Relaxed crystal structures

LiBa7Ca8(O2)16 (P1), relaxed in PBE0:
{"group": "P1", "cell": {"a": 7.638, "b": 8, "c": 11.679, "alpha": 88.8, "beta": 88.25, "gamma": 82.81}, "sites": [["Li", "1a", 0.0241, 0.8699, 0.0238], ["Ba", "1a", 0.5173, 0.0109, -0.0185], ["Ba", "1a", -0.0207, 0.4662, 0.0202], ["Ba", "1a", 0.4812, 0.4969, -0.026], ["Ba", "1a", -0.0201, -0.0137, 0.5047], ["Ba", "1a", 0.4842, -0.0048, 0.5242], ["Ba", "1a", 0.0171, 0.5017, 0.4774], ["Ba", "1a", 0.52, 0.5118, 0.5219], ["Ca", "1a", 0.2735, 0.217, 0.2523], ["Ca", "1a", 0.2752, 0.7143, 0.2432], ["Ca", "1a", 0.7185, 0.2794, 0.252], ["Ca", "1a", 0.7253, 0.7776, 0.2435], ["Ca", "1a", 0.2339, 0.2835, 0.7497], ["Ca", "1a", 0.2295, 0.7794, 0.7561], ["Ca", "1a", 0.7708, 0.2248, 0.7508], ["Ca", "1a", 0.7718, 0.7175, 0.7544], ["O", "1a", -0.0002, 0.0778, 0.2545], ["O", "1a", 0.5545, 0.0456, 0.2826], ["O", "1a", 0.0082, 0.5847, 0.244], ["O", "1a", 0.5553, 0.5512, 0.2227], ["O", "1a", 0.0794, 0.0504, 0.7197], ["O", "1a", 0.5082, 0.0908, 0.746], ["O", "1a", 0.0551, 0.548, 0.7845], ["O", "1a", 0.5059, 0.5939, 0.7493], ["O", "1a", 0.4375, 0.4482, 0.2866], ["O", "1a", 0.9893, 0.4053, 0.2562], ["O", "1a", 0.4426, 0.9482, 0.2172], ["O", "1a", 0.9974, 0.9169, 0.2365], ["O", "1a", 0.4964, 0.4134, 0.745], ["O", "1a", 0.9461, 0.4509, 0.7164], ["O", "1a", 0.4951, 0.9105, 0.7553], ["O", "1a", 0.9329, 0.9506, 0.7338], ["O", "1a", 0.213, 0.2057, 0.452], ["O", "1a", 0.7101, 0.2206, 0.4519], ["O", "1a", 0.2652, 0.7676, 0.4388], ["O", "1a", 0.7395, 0.7498, 0.4351], ["O", "1a", 0.2546, 0.2606, 0.9441], ["O", "1a", 0.7583, 0.2511, 0.9408], ["O", "1a", 0.1897, 0.7177, 0.9505], ["O", "1a", 0.7233, 0.715, 0.9546], ["O", "1a", 0.2821, 0.2752, 0.0646], ["O", "1a", 0.7241, 0.2556, 0.0622], ["O", "1a", 0.2717, 0.7889, 0.0471], ["O", "1a", 0.8017, 0.7931, 0.0487], ["O", "1a", 0.288, 0.2891, 0.5451], ["O", "1a", 0.7973, 0.278, 0.5502], ["O", "1a", 0.2284, 0.7322, 0.5589], ["O", "1a", 0.7612, 0.7447, 0.557]]}

BaCa(O2)2 (P-1), no spin, relaxed in PBE0:
{"group": "P-1", "cell": {"a": 8.117, "b": 7.689, "c": 7.774, "alpha": 66.36, "beta": 60.51, "gamma": 59.3}, "sites": [["Ba", "2i", 0.2194, 0.7559, 0.2328], ["Ba", "2i", 0.257, 0.2067, 0.2863], ["Ca", "2i", 0.2293, 0.2668, 0.7816], ["Ca", "2i", 0.2867, 0.7282, 0.7198], ["O", "2i", 0.0279, 0.5875, 0.9311], ["O", "2i", 0.0585, 0.9236, 0.5617], ["O", "2i", 0.0618, 0.4566, 0.5604], ["O", "2i", 0.0947, 0.0033, 0.9152], ["O", "2i", 0.4117, 0.9935, 0.5922], ["O", "2i", 0.4843, 0.0961, 0.9254], ["O", "2i", 0.4868, 0.4124, 0.5833], ["O", "2i", 0.4952, 0.5838, 0.9125]]}

Ba7Ca8Zn(O2)16 (P1), relaxed in PBE0:
{"group": "P1", "cell": {"a": 7.63, "b": 8.032, "c": 11.537, "alpha": 88.95, "beta": 87.79, "gamma": 82.55}, "sites": [["Zn", "1a", 0.4767, 0.9506, -0.0225], ["Ba", "1a", 0.0064, 0.0129, 0.0129], ["Ba", "1a", 0.9899, 0.4992, 0.0254], ["Ba", "1a", 0.4849, 0.4674, 0.9794], ["Ba", "1a", 0.9824, 0.9893, 0.4767], ["Ba", "1a", 0.4793, 0.9948, 0.5062], ["Ba", "1a", 0.0153, 0.5061, 0.4808], ["Ba", "1a", 0.5211, 0.5129, 0.5232], ["Ca", "1a", 0.2774, 0.2126, 0.2453], ["Ca", "1a", 0.271, 0.7253, 0.2452], ["Ca", "1a", 0.7359, 0.2793, 0.2507], ["Ca", "1a", 0.7246, 0.7894, 0.2435], ["Ca", "1a", 0.2295, 0.2737, 0.7496], ["Ca", "1a", 0.2282, 0.7729, 0.7597], ["Ca", "1a", 0.7626, 0.2132, 0.7484], ["Ca", "1a", 0.7624, 0.717, 0.7635], ["O", "1a", 0.0096, 0.0914, 0.2456], ["O", "1a", 0.5668, 0.0581, 0.277], ["O", "1a", 0.003, 0.5957, 0.2442], ["O", "1a", 0.5655, 0.5477, 0.2613], ["O", "1a", 0.0615, 0.0457, 0.7307], ["O", "1a", 0.4983, 0.0738, 0.7395], ["O", "1a", 0.0538, 0.5427, 0.7886], ["O", "1a", 0.5019, 0.5858, 0.753], ["O", "1a", 0.4259, 0.4523, 0.2254], ["O", "1a", 1.0033, 0.4137, 0.2504], ["O", "1a", 0.4351, 0.945, 0.267], ["O", "1a", 0.9954, 0.9122, 0.2422], ["O", "1a", 0.492, 0.4057, 0.7479], ["O", "1a", 0.944, 0.4529, 0.7154], ["O", "1a", 0.4847, 0.9189, 0.8069], ["O", "1a", 0.9318, 0.9436, 0.782], ["O", "1a", 0.2139, 0.2157, 0.448], ["O", "1a", 0.7041, 0.2238, 0.4516], ["O", "1a", 0.2567, 0.7356, 0.442], ["O", "1a", 0.7376, 0.7489, 0.4423], ["O", "1a", 0.2286, 0.2501, 0.9539], ["O", "1a", 0.7963, 0.2878, 0.9347], ["O", "1a", 0.2071, 0.7218, 0.9595], ["O", "1a", 0.7194, 0.6984, 0.9653], ["O", "1a", 0.3472, 0.163, 0.0379], ["O", "1a", 0.7618, 0.2732, 0.0575], ["O", "1a", 0.3167, 0.7861, 0.0443], ["O", "1a", 0.7044, 0.8481, 0.0375], ["O", "1a", 0.2893, 0.2896, 0.5457], ["O", "1a", 0.7987, 0.2752, 0.5494], ["O", "1a", 0.2303, 0.7469, 0.5656], ["O", "1a", 0.7577, 0.7688, 0.5651]]}

Ba7Ca8Be(O2)16 (P1), no spin, relaxed in PBE0:
{"group": "P1", "cell": {"a": 7.583, "b": 8.003, "c": 11.739, "alpha": 90.06, "beta": 88.3, "gamma": 82.9}, "sites": [["Be", "1a", 0.5025, 0.8479, 0.0654], ["Ba", "1a", 0.0105, 0.0182, 0.0178], ["Ba", "1a", 0.9891, 0.4989, 0.0223], ["Ba", "1a", 0.4759, 0.4493, 0.9769], ["Ba", "1a", 0.9847, 0.9894, 0.4774], ["Ba", "1a", 0.4815, 0.9951, 0.5229], ["Ba", "1a", 0.015, 0.5019, 0.4833], ["Ba", "1a", 0.5222, 0.5121, 0.5286], ["Ca", "1a", 0.267, 0.2111, 0.2442], ["Ca", "1a", 0.2703, 0.709, 0.251], ["Ca", "1a", 0.7299, 0.2733, 0.2504], ["Ca", "1a", 0.7406, 0.7642, 0.2579], ["Ca", "1a", 0.229, 0.2797, 0.7469], ["Ca", "1a", 0.2322, 0.7855, 0.7585], ["Ca", "1a", 0.7675, 0.2204, 0.748], ["Ca", "1a", 0.753, 0.7387, 0.7607], ["O", "1a", 0.0045, 0.0794, 0.2493], ["O", "1a", 0.5619, 0.027, 0.2603], ["O", "1a", 0.01, 0.5836, 0.2493], ["O", "1a", 0.5578, 0.5417, 0.2848], ["O", "1a", 0.0563, 0.0523, 0.7137], ["O", "1a", 0.5073, 0.0944, 0.7305], ["O", "1a", 0.0362, 0.5639, 0.7919], ["O", "1a", 0.5049, 0.5921, 0.7605], ["O", "1a", 0.4392, 0.4418, 0.2248], ["O", "1a", 0.9932, 0.4049, 0.2564], ["O", "1a", 0.4466, 0.9396, 0.1891], ["O", "1a", 0.9974, 0.8987, 0.2422], ["O", "1a", 0.4928, 0.4129, 0.7488], ["O", "1a", 0.944, 0.4573, 0.717], ["O", "1a", 0.4864, 0.9166, 0.7383], ["O", "1a", 0.9442, 0.9561, 0.7868], ["O", "1a", 0.2204, 0.2127, 0.4442], ["O", "1a", 0.699, 0.219, 0.4475], ["O", "1a", 0.2691, 0.7447, 0.4416], ["O", "1a", 0.7396, 0.7509, 0.4471], ["O", "1a", 0.2186, 0.2496, 0.9362], ["O", "1a", 0.7922, 0.2887, 0.9372], ["O", "1a", 0.2221, 0.7279, 0.9574], ["O", "1a", 0.671, 0.8481, 0.9818], ["O", "1a", 0.2403, 0.252, 0.0569], ["O", "1a", 0.7587, 0.2756, 0.0582], ["O", "1a", 0.3124, 0.7811, 0.0552], ["O", "1a", 0.6796, 0.7062, 0.065], ["O", "1a", 0.2857, 0.2894, 0.5445], ["O", "1a", 0.7945, 0.2708, 0.5451], ["O", "1a", 0.225, 0.7388, 0.5619], ["O", "1a", 0.7744, 0.7624, 0.5663]]}

BaCa(O2)2 (P-1), no spin, relaxed in PBE0:
{"group": "P-1", "cell": {"a": 4.019, "b": 6.951, "c": 7.046, "alpha": 113.96, "beta": 94.84, "gamma": 92.62}, "sites": [["Ba", "2i", 0.0351, 0.2676, 0.217], ["Ca", "2i", 0.4354, 0.2319, 0.7267], ["O", "2i", 0.1027, 0.9093, 0.4687], ["O", "2i", 0.1802, 0.4979, 0.9942], ["O", "2i", 0.4155, 0.4785, 0.5771], ["O", "2i", 0.4937, 0.0329, 0.9152]]}

Ba7Ca8Cu(O2)16 (P1), relaxed in PBE0:
{"group": "P1", "cell": {"a": 7.602, "b": 8.01, "c": 11.627, "alpha": 87.6, "beta": 87.88, "gamma": 82.35}, "sites": [["Cu", "1a", 0.4663, 0.9524, 0.9632], ["Ba", "1a", 1.0093, 0.0238, 0.013], ["Ba", "1a", -0.0298, 0.5277, 0.0203], ["Ba", "1a", 0.4798, 0.4749, 0.9797], ["Ba", "1a", 0.9955, 0.9802, 0.4686], ["Ba", "1a", 0.5111, 0.0148, 0.506], ["Ba", "1a", 0.992, 0.4769, 0.4764], ["Ba", "1a", 0.5125, 0.5177, 0.5257], ["Ca", "1a", 0.2785, 0.2102, 0.2411], ["Ca", "1a", 0.2715, 0.7204, 0.2478], ["Ca", "1a", 0.7363, 0.2812, 0.247], ["Ca", "1a", 0.7261, 0.7881, 0.2447], ["Ca", "1a", 0.2243, 0.2783, 0.7577], ["Ca", "1a", 0.2335, 0.7826, 0.754], ["Ca", "1a", 0.7592, 0.2129, 0.7573], ["Ca", "1a", 0.7613, 0.723, 0.7533], ["O", "1a", 0.0099, 0.0905, 0.2455], ["O", "1a", 0.5663, 0.0565, 0.274], ["O", "1a", 0.0069, 0.5921, 0.2438], ["O", "1a", 0.5617, 0.5482, 0.264], ["O", "1a", 0.0663, 0.0519, 0.7532], ["O", "1a", 0.4943, 0.0659, 0.8135], ["O", "1a", 0.0506, 0.5511, 0.7836], ["O", "1a", 0.5014, 0.5859, 0.7529], ["O", "1a", 0.4308, 0.4491, 0.221], ["O", "1a", 1.0083, 0.41, 0.2399], ["O", "1a", 0.4333, 0.9415, 0.2828], ["O", "1a", 0.9977, 0.9107, 0.2421], ["O", "1a", 0.4879, 0.4059, 0.7509], ["O", "1a", 0.9447, 0.4512, 0.7161], ["O", "1a", 0.4956, 0.928, 0.7348], ["O", "1a", 0.9295, 0.9451, 0.7832], ["O", "1a", 0.2245, 0.2111, 0.4509], ["O", "1a", 0.7365, 0.2567, 0.4425], ["O", "1a", 0.2218, 0.7006, 0.452], ["O", "1a", 0.7368, 0.7458, 0.4396], ["O", "1a", 0.2236, 0.2739, 0.9647], ["O", "1a", 0.7948, 0.304, 0.9349], ["O", "1a", 0.2169, 0.7364, 0.957], ["O", "1a", 0.6646, 0.7643, 0.9489], ["O", "1a", 0.3356, 0.1532, 0.0362], ["O", "1a", 0.7617, 0.2863, 0.0567], ["O", "1a", 0.3171, 0.7959, 0.0484], ["O", "1a", 0.7566, 0.812, 0.0473], ["O", "1a", 0.2862, 0.2878, 0.5511], ["O", "1a", 0.7658, 0.2318, 0.5635], ["O", "1a", 0.2725, 0.787, 0.5507], ["O", "1a", 0.7769, 0.7551, 0.5588]]}

Ba7Ca8Pd(O2)16 (P1), no spin, relaxed in PBE0:
{"group": "P1", "cell": {"a": 7.603, "b": 8.054, "c": 11.848, "alpha": 90.26, "beta": 89.97, "gamma": 82.84}, "sites": [["Pd", "1a", 0.2872, 1.0017, 0.9997], ["Ba", "1a", 0.8779, -0.0153, 0.028], ["Ba", "1a", -0.0026, 0.4852, 0.027], ["Ba", "1a", 0.5133, 0.5111, 0.9722], ["Ba", "1a", 0.9881, 0.9829, 0.4718], ["Ba", "1a", 0.5126, 0.0166, 0.518], ["Ba", "1a", 0.9958, 0.4806, 0.477], ["Ba", "1a", 0.505, 0.5186, 0.5297], ["Ca", "1a", 0.2676, 0.1995, 0.2556], ["Ca", "1a", 0.2618, 0.71, 0.2606], ["Ca", "1a", 0.7211, 0.2798, 0.2546], ["Ca", "1a", 0.7176, 0.7624, 0.2539], ["Ca", "1a", 0.2411, 0.282, 0.7413], ["Ca", "1a", 0.2369, 0.7983, 0.7443], ["Ca", "1a", 0.7721, 0.2233, 0.7528], ["Ca", "1a", 0.7724, 0.7278, 0.7525], ["O", "1a", -0.0068, 0.0761, 0.2419], ["O", "1a", 0.5674, 0.039, 0.2581], ["O", "1a", 0.004, 0.5766, 0.2486], ["O", "1a", 0.5383, 0.5385, 0.2274], ["O", "1a", 0.0553, 0.0562, 0.7195], ["O", "1a", 0.5123, 0.098, 0.7355], ["O", "1a", 0.0779, 0.5597, 0.7146], ["O", "1a", 0.5039, 0.5995, 0.7535], ["O", "1a", 0.4257, 0.4362, 0.2916], ["O", "1a", 1.0002, 0.3958, 0.2479], ["O", "1a", 0.4308, 0.9334, 0.2864], ["O", "1a", 0.985, 0.8957, 0.2451], ["O", "1a", 0.4987, 0.4191, 0.7523], ["O", "1a", 0.9644, 0.4588, 0.7799], ["O", "1a", 0.5014, 0.9186, 0.7343], ["O", "1a", 0.9471, 0.9559, 0.789], ["O", "1a", 0.2189, 0.2006, 0.4493], ["O", "1a", 0.7322, 0.2631, 0.4448], ["O", "1a", 0.2181, 0.708, 0.4532], ["O", "1a", 0.7255, 0.7391, 0.4434], ["O", "1a", 0.241, 0.2377, 0.9482], ["O", "1a", 0.79, 0.2801, 0.9433], ["O", "1a", 0.1973, 0.7822, 0.9603], ["O", "1a", 0.7646, 0.7151, 0.9447], ["O", "1a", 0.3443, 0.2292, 0.0479], ["O", "1a", 0.7486, 0.2944, 0.062], ["O", "1a", 0.3011, 0.7689, 0.06], ["O", "1a", 0.7231, 0.7182, 0.0633], ["O", "1a", 0.2802, 0.2887, 0.5455], ["O", "1a", 0.7868, 0.257, 0.5611], ["O", "1a", 0.2773, 0.7996, 0.5483], ["O", "1a", 0.7829, 0.748, 0.5588]]}

Ba7Ca8Cu(O2)16 (P1), relaxed in PBE0:
{"group": "P1", "cell": {"a": 7.629, "b": 8.053, "c": 11.771, "alpha": 88.87, "beta": 88.32, "gamma": 82.37}, "sites": [["Cu", "1a", 0.5143, 0.8566, 0.0575], ["Ba", "1a", 0.0219, 0.0237, 0.0173], ["Ba", "1a", 0.9859, 0.504, 0.0212], ["Ba", "1a", 0.4754, 0.45, 0.9724], ["Ba", "1a", 0.9972, 0.9846, 0.4758], ["Ba", "1a", 0.5093, 0.0193, 0.5284], ["Ba", "1a", 0.9907, 0.4795, 0.4804], ["Ba", "1a", 0.5141, 0.5191, 0.5289], ["Ca", "1a", 0.2684, 0.2182, 0.246], ["Ca", "1a", 0.2669, 0.708, 0.2539], ["Ca", "1a", 0.7325, 0.2793, 0.2478], ["Ca", "1a", 0.7457, 0.7756, 0.2592], ["Ca", "1a", 0.2267, 0.2793, 0.7473], ["Ca", "1a", 0.2335, 0.7859, 0.7551], ["Ca", "1a", 0.7655, 0.2144, 0.7518], ["Ca", "1a", 0.7599, 0.7259, 0.7569], ["O", "1a", 0.0084, 0.0859, 0.251], ["O", "1a", 0.5576, 0.0368, 0.2693], ["O", "1a", 0.0072, 0.5867, 0.2487], ["O", "1a", 0.5622, 0.5543, 0.2713], ["O", "1a", 0.0563, 0.05, 0.721], ["O", "1a", 0.5026, 0.0919, 0.7421], ["O", "1a", 0.0474, 0.5572, 0.7788], ["O", "1a", 0.5026, 0.5889, 0.7556], ["O", "1a", 0.4426, 0.4467, 0.2234], ["O", "1a", 0.9949, 0.4081, 0.2515], ["O", "1a", 0.4405, 0.9446, 0.2062], ["O", "1a", 0.0006, 0.9063, 0.2478], ["O", "1a", 0.4914, 0.4105, 0.7465], ["O", "1a", 0.9413, 0.4518, 0.7153], ["O", "1a", 0.4909, 0.9128, 0.7411], ["O", "1a", 0.9398, 0.9504, 0.788], ["O", "1a", 0.2257, 0.2104, 0.4471], ["O", "1a", 0.7228, 0.2486, 0.439], ["O", "1a", 0.2259, 0.7044, 0.4495], ["O", "1a", 0.7327, 0.7518, 0.4481], ["O", "1a", 0.2186, 0.2615, 0.9376], ["O", "1a", 0.7941, 0.2893, 0.9371], ["O", "1a", 0.2154, 0.7264, 0.9547], ["O", "1a", 0.6887, 0.7232, 0.9622], ["O", "1a", 0.2482, 0.2536, 0.0573], ["O", "1a", 0.758, 0.2756, 0.0575], ["O", "1a", 0.2935, 0.7758, 0.0566], ["O", "1a", 0.7674, 0.8126, 0.05], ["O", "1a", 0.2826, 0.296, 0.5446], ["O", "1a", 0.7722, 0.2439, 0.5562], ["O", "1a", 0.2762, 0.786, 0.5504], ["O", "1a", 0.7893, 0.7603, 0.5631]]}

Ba7Ca8Ni(O2)16 (P1), relaxed in PBE0:
{"group": "P1", "cell": {"a": 7.614, "b": 8.056, "c": 11.784, "alpha": 89.18, "beta": 88.41, "gamma": 82.47}, "sites": [["Ni", "1a", 0.5173, 0.8419, 0.0648], ["Ba", "1a", 0.025, 0.0262, 0.0176], ["Ba", "1a", 0.9856, 0.5078, 0.02], ["Ba", "1a", 0.4764, 0.4492, 0.9728], ["Ba", "1a", 0.9977, 0.9841, 0.4759], ["Ba", "1a", 0.5089, 0.0193, 0.5276], ["Ba", "1a", 0.9902, 0.479, 0.4802], ["Ba", "1a", 0.514, 0.5185, 0.5289], ["Ca", "1a", 0.2681, 0.2176, 0.2453], ["Ca", "1a", 0.2677, 0.706, 0.2547], ["Ca", "1a", 0.7329, 0.2779, 0.2475], ["Ca", "1a", 0.7456, 0.773, 0.2596], ["Ca", "1a", 0.2264, 0.2804, 0.7473], ["Ca", "1a", 0.2347, 0.7874, 0.7562], ["Ca", "1a", 0.7653, 0.2147, 0.752], ["Ca", "1a", 0.7585, 0.7281, 0.7561], ["O", "1a", 0.008, 0.0847, 0.2507], ["O", "1a", 0.5554, 0.0318, 0.2648], ["O", "1a", 0.0068, 0.5861, 0.2477], ["O", "1a", 0.5616, 0.5505, 0.2779], ["O", "1a", 0.056, 0.0506, 0.7216], ["O", "1a", 0.5021, 0.093, 0.7405], ["O", "1a", 0.0453, 0.5598, 0.7805], ["O", "1a", 0.5028, 0.5895, 0.7563], ["O", "1a", 0.4442, 0.4454, 0.2242], ["O", "1a", 0.9945, 0.4076, 0.2521], ["O", "1a", 0.4347, 0.943, 0.2013], ["O", "1a", 0.0002, 0.9052, 0.2485], ["O", "1a", 0.4915, 0.4111, 0.7467], ["O", "1a", 0.9416, 0.4532, 0.7155], ["O", "1a", 0.4915, 0.9139, 0.7381], ["O", "1a", 0.9403, 0.9514, 0.7892], ["O", "1a", 0.2261, 0.2105, 0.4461], ["O", "1a", 0.723, 0.2465, 0.4389], ["O", "1a", 0.2253, 0.7037, 0.45], ["O", "1a", 0.7331, 0.7522, 0.4479], ["O", "1a", 0.2188, 0.2638, 0.9377], ["O", "1a", 0.7957, 0.2913, 0.9369], ["O", "1a", 0.2222, 0.7291, 0.956], ["O", "1a", 0.6807, 0.7314, 0.9634], ["O", "1a", 0.242, 0.2629, 0.0579], ["O", "1a", 0.7614, 0.2802, 0.0574], ["O", "1a", 0.2945, 0.7792, 0.0598], ["O", "1a", 0.7599, 0.8209, 0.0488], ["O", "1a", 0.2817, 0.2956, 0.5447], ["O", "1a", 0.7726, 0.2432, 0.5561], ["O", "1a", 0.2761, 0.7854, 0.5511], ["O", "1a", 0.7894, 0.76, 0.563]]}

Ba7Ca8Ni(O2)16 (P1), relaxed in r2SCAN:
{"group": "P1", "cell": {"a": 7.584, "b": 8.061, "c": 11.73, "alpha": 90.27, "beta": 89.59, "gamma": 82.7}, "sites": [["Ni", "1a", 0.0289, 0.8355, 0.0707], ["Ba", "1a", 0.5259, 0.0254, 0.9795], ["Ba", "1a", 0.9757, 0.4493, 0.0233], ["Ba", "1a", 0.4839, 0.505, 0.9737], ["Ba", "1a", 0.985, 0.9815, 0.4897], ["Ba", "1a", 0.5055, 0.0172, 0.5255], ["Ba", "1a", 0.9889, 0.4771, 0.4767], ["Ba", "1a", 0.505, 0.518, 0.5252], ["Ca", "1a", 0.2575, 0.1979, 0.2495], ["Ca", "1a", 0.2658, 0.698, 0.2571], ["Ca", "1a", 0.7193, 0.2633, 0.2485], ["Ca", "1a", 0.7182, 0.7677, 0.2507], ["Ca", "1a", 0.2338, 0.2921, 0.7486], ["Ca", "1a", 0.2264, 0.7988, 0.7484], ["Ca", "1a", 0.7758, 0.2268, 0.7508], ["Ca", "1a", 0.7749, 0.7265, 0.7529], ["O", "1a", -0.0063, 0.0675, 0.2549], ["O", "1a", 0.549, 0.0345, 0.231], ["O", "1a", -0.0013, 0.5715, 0.2491], ["O", "1a", 0.5486, 0.5433, 0.22], ["O", "1a", 0.072, 0.0678, 0.7144], ["O", "1a", 0.5078, 0.1012, 0.7514], ["O", "1a", 0.0685, 0.5634, 0.7217], ["O", "1a", 0.502, 0.6068, 0.7541], ["O", "1a", 0.4352, 0.4368, 0.2859], ["O", "1a", 0.9858, 0.3893, 0.2515], ["O", "1a", 0.4237, 0.928, 0.2834], ["O", "1a", 0.9897, 0.8911, 0.2229], ["O", "1a", 0.4968, 0.4235, 0.7481], ["O", "1a", 0.9428, 0.457, 0.7742], ["O", "1a", 0.4957, 0.919, 0.7545], ["O", "1a", 0.9345, 0.9548, 0.7279], ["O", "1a", 0.2195, 0.2023, 0.4497], ["O", "1a", 0.726, 0.2479, 0.4406], ["O", "1a", 0.2123, 0.7076, 0.4508], ["O", "1a", 0.7276, 0.7489, 0.4381], ["O", "1a", 0.2613, 0.2768, 0.9409], ["O", "1a", 0.7509, 0.2547, 0.9379], ["O", "1a", 0.1781, 0.7474, 0.9528], ["O", "1a", 0.7425, 0.7218, 0.9527], ["O", "1a", 0.2901, 0.2846, 0.064], ["O", "1a", 0.7167, 0.2628, 0.0593], ["O", "1a", 0.275, 0.8097, 0.049], ["O", "1a", 0.7954, 0.8006, 0.058], ["O", "1a", 0.278, 0.2936, 0.5489], ["O", "1a", 0.7675, 0.2545, 0.561], ["O", "1a", 0.2766, 0.7931, 0.5504], ["O", "1a", 0.7632, 0.7402, 0.5594]]}

Ba7Ca8Ni(O2)16 (P1), no spin, relaxed in PBE0:
{"group": "P1", "cell": {"a": 7.589, "b": 8.054, "c": 11.749, "alpha": 90.23, "beta": 89.57, "gamma": 82.67}, "sites": [["Ni", "1a", 0.0291, 0.8364, 0.0697], ["Ba", "1a", 0.526, 0.0258, 0.9796], ["Ba", "1a", 0.9756, 0.4474, 0.0229], ["Ba", "1a", 0.484, 0.504, 0.9737], ["Ba", "1a", 0.9853, 0.9823, 0.4912], ["Ba", "1a", 0.5043, 0.0163, 0.527], ["Ba", "1a", 0.9902, 0.4784, 0.4754], ["Ba", "1a", 0.5052, 0.5174, 0.5263], ["Ca", "1a", 0.2575, 0.1992, 0.2501], ["Ca", "1a", 0.2673, 0.7012, 0.2589], ["Ca", "1a", 0.7213, 0.2634, 0.2485], ["Ca", "1a", 0.7204, 0.7695, 0.2504], ["Ca", "1a", 0.234, 0.2916, 0.7486], ["Ca", "1a", 0.2265, 0.797, 0.7483], ["Ca", "1a", 0.7746, 0.2272, 0.7511], ["Ca", "1a", 0.7736, 0.7257, 0.7532], ["O", "1a", 0.9952, 0.0662, 0.2552], ["O", "1a", 0.5464, 0.0343, 0.2275], ["O", "1a", 1.0005, 0.5715, 0.2482], ["O", "1a", 0.5464, 0.5462, 0.2163], ["O", "1a", 0.0715, 0.0656, 0.7149], ["O", "1a", 0.5071, 0.0993, 0.7515], ["O", "1a", 0.0646, 0.5605, 0.7191], ["O", "1a", 0.5009, 0.6047, 0.7541], ["O", "1a", 0.4414, 0.442, 0.2867], ["O", "1a", 0.9869, 0.3924, 0.2511], ["O", "1a", 0.4274, 0.9321, 0.2865], ["O", "1a", 0.991, 0.8931, 0.2225], ["O", "1a", 0.4966, 0.4242, 0.7485], ["O", "1a", 0.9449, 0.4579, 0.7775], ["O", "1a", 0.4959, 0.92, 0.7556], ["O", "1a", 0.9345, 0.9556, 0.7277], ["O", "1a", 0.2192, 0.2022, 0.4514], ["O", "1a", 0.7235, 0.2453, 0.4424], ["O", "1a", 0.2126, 0.7083, 0.4526], ["O", "1a", 0.7255, 0.7485, 0.439], ["O", "1a", 0.2613, 0.2768, 0.9418], ["O", "1a", 0.7507, 0.2542, 0.9388], ["O", "1a", 0.1764, 0.7462, 0.9528], ["O", "1a", 0.7422, 0.721, 0.9546], ["O", "1a", 0.2895, 0.285, 0.0631], ["O", "1a", 0.7165, 0.2637, 0.0585], ["O", "1a", 0.2726, 0.8091, 0.0462], ["O", "1a", 0.7948, 0.8013, 0.0567], ["O", "1a", 0.2781, 0.2939, 0.5477], ["O", "1a", 0.7715, 0.2573, 0.56], ["O", "1a", 0.2767, 0.7928, 0.55], ["O", "1a", 0.7636, 0.7391, 0.5583]]}

Ba7Ca8Ni(O2)16 (P1), relaxed in PBE0:
{"group": "P1", "cell": {"a": 7.601, "b": 8.077, "c": 11.446, "alpha": 88.35, "beta": 88.01, "gamma": 83.07}, "sites": [["Ni", "1a", 0.2452, 0.2344, 0.2425], ["Ca", "1a", 0.514, 0.9832, 0.9648], ["Ba", "1a", 0.0251, 0.0233, 0.0217], ["Ba", "1a", -0.0195, 0.5208, 0.0108], ["Ba", "1a", 0.4808, 0.4808, 0.9839], ["Ba", "1a", 0.9908, 0.979, 0.4803], ["Ba", "1a", 0.5038, 0.022, 0.5051], ["Ba", "1a", 0.9951, 0.4778, 0.4676], ["Ba", "1a", 0.5067, 0.5183, 0.523], ["Ca", "1a", 0.2826, 0.7293, 0.2475], ["Ca", "1a", 0.7154, 0.2761, 0.2458], ["Ca", "1a", 0.7491, 0.7667, 0.2433], ["Ca", "1a", 0.232, 0.2789, 0.7545], ["Ca", "1a", 0.229, 0.7817, 0.7541], ["Ca", "1a", 0.7649, 0.2165, 0.7544], ["Ca", "1a", 0.7607, 0.7213, 0.7522], ["O", "1a", 0.018, 0.097, 0.252], ["O", "1a", 0.4815, 0.1011, 0.2647], ["O", "1a", 0.0261, 0.5816, 0.2373], ["O", "1a", 0.5746, 0.5493, 0.2177], ["O", "1a", 0.0623, 0.0538, 0.7721], ["O", "1a", 0.4983, 0.0902, 0.7639], ["O", "1a", 0.0659, 0.5509, 0.7651], ["O", "1a", 0.4982, 0.5892, 0.7546], ["O", "1a", 0.4374, 0.4562, 0.2745], ["O", "1a", 0.0171, 0.402, 0.2352], ["O", "1a", 0.4768, 0.9225, 0.2783], ["O", "1a", 0.0072, 0.9175, 0.2478], ["O", "1a", 0.4923, 0.4101, 0.7493], ["O", "1a", 0.9219, 0.447, 0.7744], ["O", "1a", 0.4883, 0.9112, 0.7624], ["O", "1a", 0.9373, 0.9469, 0.7299], ["O", "1a", 0.2097, 0.2073, 0.4457], ["O", "1a", 0.7342, 0.256, 0.4386], ["O", "1a", 0.2194, 0.7076, 0.4541], ["O", "1a", 0.7378, 0.7474, 0.4373], ["O", "1a", 0.2244, 0.27, 0.961], ["O", "1a", 0.706, 0.1921, 0.9517], ["O", "1a", 0.2114, 0.7329, 0.9566], ["O", "1a", 0.7047, 0.7284, 0.9504], ["O", "1a", 0.3174, 0.2011, 0.0647], ["O", "1a", 0.7684, 0.2767, 0.0487], ["O", "1a", 0.3165, 0.7973, 0.0453], ["O", "1a", 0.7667, 0.8159, 0.0468], ["O", "1a", 0.2744, 0.2901, 0.5449], ["O", "1a", 0.7776, 0.2528, 0.5592], ["O", "1a", 0.2821, 0.7965, 0.5499], ["O", "1a", 0.7723, 0.7367, 0.5591]]}
